Relaxed point defects in ScAlO3 (Pnma)

Each is one defect in a periodic cell, named by the atoms that it adds and removes. Nearby atoms may have rearranged, and its site needn't be the most stable one. Unless it was free, the lattice is the bulk crystal's, which may come from another functional.

One interstitial H atom (Al16HO48Sc16, charge -1), loosely relaxed in r2SCAN:
81
Lattice="0 0 9.8572 -5.2234 -7.211 4.9286 5.2234 -7.211 4.9286" pbc="T T T"
Sc -0.349 -1.783 2.557
O 1.021 -3.152 3.432
O -1.604 -3.19 3.979
H -3.844 -5.411 4.164
O -0.191 -5.408 4.347
Al -0.019 -7.211 4.944
Sc -2.313 -5.405 4.91
Al -0.018 -3.605 4.944
Al 5.188 -7.178 4.96
Sc 2.851 -5.407 5.049
O 0.204 -1.808 5.528
O -3.658 -6.775 5.921
O 1.561 -6.782 5.916
O 1.558 -4.034 5.92
O -1.031 -6.774 6.456
O 4.193 -6.793 6.51
O -1.036 -4.044 6.452
O -2.396 -9.011 6.818
O 2.839 -9.004 6.816
Sc 0.328 -5.408 7.28
Al -2.606 -10.822 7.405
Al -2.606 -7.186 7.406
Al 2.607 -7.213 7.429
Al -2.606 -3.629 7.406
Al 2.606 -3.601 7.43
Sc -0.379 -9.047 7.51
Sc -0.379 -1.768 7.511
O -2.838 -5.409 8.036
O 2.361 -5.408 8.014
O 1.018 -10.455 8.326
O -4.211 -7.653 8.351
O 1.032 -7.697 8.353
O 1.035 -3.118 8.354
O -1.611 -10.35 8.93
O -1.574 -7.661 8.904
O 3.625 -7.661 8.949
O -1.572 -3.154 8.901
O -0.214 -5.407 9.276
O -0.483 -12.618 9.355
Sc -2.997 -8.981 9.751
Sc 2.25 -9.047 9.773
Al 0.025 -7.23 9.842
Al 0.025 -3.586 9.841
Al -0.036 -10.848 9.888
Sc -2.226 -5.408 10.041
Sc 2.993 -5.409 10.006
O 0.234 -9.043 10.429
O 0.235 -1.773 10.429
O 1.563 -11.251 10.85
O -3.594 -6.837 10.75
O 1.612 -6.784 10.801
O 1.609 -4.034 10.804
O -1.034 -11.232 11.438
O -0.943 -6.85 11.351
O 4.231 -6.773 11.425
O -0.947 -3.963 11.35
O -2.383 -9.019 11.744
O 2.828 -9.015 11.746
Sc 0.368 -12.618 12.238
Sc 0.336 -5.405 12.213
Al -2.569 -7.238 12.269
Al 2.616 -7.206 12.334
Al -2.57 -3.576 12.268
Sc -0.349 -9.037 12.415
O -2.561 -5.408 12.555
O 2.343 -5.41 12.899
O 1.015 -10.377 13.281
O 1.019 -7.667 13.288
O -4.209 -7.571 13.253
O -1.606 -7.624 13.839
O -1.595 -10.363 13.874
O 3.612 -7.676 13.861
O -0.235 -12.618 14.218
Sc -2.972 -8.977 14.703
Sc 2.228 -9.043 14.679
Al -0.003 -14.412 14.82
Al -0.004 -10.826 14.821
O 0.205 -9.01 15.384
O 1.625 -11.191 15.684
O -0.996 -11.254 16.353
Sc 0.506 -12.621 17.345

One interstitial H atom (Al40HO120Sc40, charge +1), loosely relaxed in r2SCAN:
201
Lattice="5.2234 7.211 -9.8572 5.2234 -7.211 -9.8572 -10.4468 7.211 -4.9286" pbc="T T T"
O 2.839 5.372 -22.797
Sc -0.374 5.393 -22.072
O 1.018 4.041 -21.237
O 1.022 6.769 -21.239
O 3.628 4.028 -20.66
O -1.588 6.772 -20.664
Sc 2.25 5.381 -19.804
Al -0.004 3.601 -19.715
Al 5.225 3.601 -19.713
Al 0.001 7.206 -19.719
Sc 8.195 1.803 -19.618
Sc -2.241 9.014 -19.613
O 0.222 5.405 -19.132
O 6.817 0.438 -18.77
O 1.593 3.17 -18.769
O 6.817 3.167 -18.77
O 4.205 0.437 -18.192
O 9.425 0.443 -18.194
O -1.019 3.167 -18.191
O 4.205 3.169 -18.192
O -1.019 7.653 -18.206
O -2.387 5.409 -17.831
O 2.835 5.402 -17.827
Sc 5.587 1.803 -17.356
Al 7.831 -0.002 -17.251
Sc 0.359 1.803 -17.344
Al -2.611 3.604 -17.251
Al -2.609 7.217 -17.259
Sc 0.349 9.014 -17.348
Al -2.609 10.811 -17.259
Al 2.612 0.006 -17.244
Al 2.612 3.6 -17.244
Al 2.599 7.183 -17.226
Sc -0.361 5.399 -17.146
O -2.838 1.803 -16.666
O 2.382 1.803 -16.662
O 7.616 1.803 -16.664
O -2.832 9.014 -16.669
O 6.245 -0.441 -16.305
O -4.199 4.043 -16.298
O 1.015 4.037 -16.3
O 6.245 4.047 -16.306
O -4.203 6.773 -16.309
O 1.016 6.765 -16.298
O -4.203 11.255 -16.309
O 3.629 -0.433 -15.724
O -1.602 4.038 -15.718
O 3.629 4.039 -15.724
O -1.587 6.779 -15.739
O 3.632 6.771 -15.727
O 5.004 1.803 -15.371
O -0.217 9.014 -15.373
O -0.229 1.803 -15.349
Sc 2.247 -1.797 -14.886
Sc 7.475 -1.808 -14.89
Sc -2.982 5.435 -14.927
Sc 2.247 5.403 -14.886
Al -0.012 -0.005 -14.779
Al 5.228 0 -14.786
Al -0.012 3.611 -14.779
Al 5.227 3.606 -14.786
Al 0.002 7.21 -14.783
Sc -2.255 1.803 -14.688
Sc 2.99 1.803 -14.689
Sc -2.248 9.014 -14.687
O 0.222 -1.798 -14.193
O 5.451 -1.803 -14.202
O -4.995 5.407 -14.196
O 0.222 5.404 -14.193
O 5.451 5.408 -14.201
O -4.995 12.62 -14.196
O 6.816 -4.044 -13.84
O 1.593 0.44 -13.836
O 6.82 0.437 -13.847
O -3.641 0.455 -13.809
O -3.64 3.15 -13.809
O 1.593 3.165 -13.837
O 6.82 3.169 -13.847
O 1.596 7.647 -13.843
O -3.635 7.655 -13.847
O -3.636 10.372 -13.847
O 4.209 0.436 -13.266
O 4.208 3.169 -13.266
O -1.015 7.653 -13.267
O -1.015 10.374 -13.267
O -1.044 0.45 -13.242
O -1.044 3.157 -13.243
O 2.84 -1.805 -12.908
O -2.385 5.444 -12.939
O 2.84 5.41 -12.908
Sc -4.888 1.803 -12.464
Sc 0.443 1.803 -12.481
Al -2.643 -0.123 -12.35
Sc 5.589 1.803 -12.425
Sc -4.869 9.014 -12.429
Sc 0.368 9.014 -12.428
Al 2.615 -3.608 -12.324
Al 2.628 -0.01 -12.318
Al 2.628 3.616 -12.318
Al -2.643 3.728 -12.349
Al -2.613 7.226 -12.327
Al 2.615 7.214 -12.324
Al -2.613 10.802 -12.327
Sc -0.353 -1.823 -12.209
Sc 4.864 -1.808 -12.219
Sc -5.598 5.423 -12.215
Sc -0.353 5.428 -12.209
Sc 4.864 5.414 -12.219
H -1.768 1.8 -11.755
O -2.745 1.804 -11.662
O 2.402 1.803 -11.736
O -2.843 9.014 -11.739
O 1.024 -3.171 -11.375
O 1.022 -0.436 -11.387
O -4.202 4.048 -11.382
O 1.022 4.04 -11.387
O -4.206 6.776 -11.379
O 1.024 6.776 -11.375
O 3.631 -3.17 -10.802
O -1.601 -0.483 -10.824
O 3.634 -0.444 -10.799
O -6.812 4.045 -10.807
O 3.634 4.05 -10.799
O -1.6 4.09 -10.824
O -6.82 6.776 -10.804
O -1.596 6.789 -10.803
O 3.631 6.776 -10.802
O -6.82 11.252 -10.804
O -5.419 1.803 -10.467
O -0.303 1.803 -10.514
O 5.009 -5.408 -10.435
O 4.994 1.803 -10.446
O -5.452 9.014 -10.442
O -0.219 9.014 -10.441
Sc 2.245 -1.805 -9.966
Sc 2.245 5.41 -9.966
Al 5.219 -3.6 -9.859
Al -0.014 -0.006 -9.884
Al 5.22 0.003 -9.858
Al -5.223 3.611 -9.862
Al -0.014 3.611 -9.884
Al 5.221 3.602 -9.858
Sc -2.974 5.436 -9.947
Al -5.228 7.216 -9.858
Al 0.001 7.215 -9.856
Al 5.219 7.206 -9.858
Sc -7.476 9.014 -9.757
Sc -2.247 9.013 -9.755
Sc 2.975 1.803 -9.747
Sc -2.246 1.802 -9.546
O 0.217 -1.802 -9.277
O -5.001 5.412 -9.274
O 0.217 5.406 -9.276
O -3.641 0.424 -8.895
O 1.572 0.448 -8.924
O -3.641 3.18 -8.894
O 1.571 3.157 -8.924
O -3.631 7.646 -8.912
O 4.202 -4.049 -8.337
O -1.03 0.445 -8.348
O 4.195 0.437 -8.34
O -6.242 3.163 -8.348
O -1.031 3.16 -8.347
O 4.195 3.168 -8.34
O -6.243 7.65 -8.334
O 2.831 -1.801 -7.984
O -7.61 5.408 -7.973
O -2.388 5.414 -7.97
O 2.831 5.406 -7.984
Sc 0.372 1.803 -7.488
Al 2.608 -3.604 -7.393
Al 2.603 -0.001 -7.398
Al -2.625 3.633 -7.369
Al 2.603 3.606 -7.398
Al -7.834 7.213 -7.393
Sc -0.36 -1.812 -7.289
Sc -5.585 5.418 -7.289
Sc -0.36 5.417 -7.289
O -2.828 1.803 -6.833
O 2.383 1.803 -6.815
O 1.011 -0.432 -6.458
O 1.011 4.038 -6.458
O -4.207 4.052 -6.441
O -9.423 6.774 -6.44
O -4.209 6.78 -6.442
O -6.81 4.038 -5.882
O -1.591 4.046 -5.87
O -6.826 6.779 -5.86
O -0.229 1.803 -5.514
Sc -8.205 5.381 -5.07
Sc 2.251 -1.798 -5.033
Al 0.002 -0.001 -4.929
Al -5.222 3.607 -4.925
Al 0.002 3.606 -4.929
Sc -2.251 1.803 -4.825
O 1.593 0.438 -3.983
O -3.628 3.169 -3.986
O -1.017 0.438 -3.411
O -1.018 3.167 -3.411
Sc 0.359 1.803 -2.571
O -2.83 1.803 -1.881
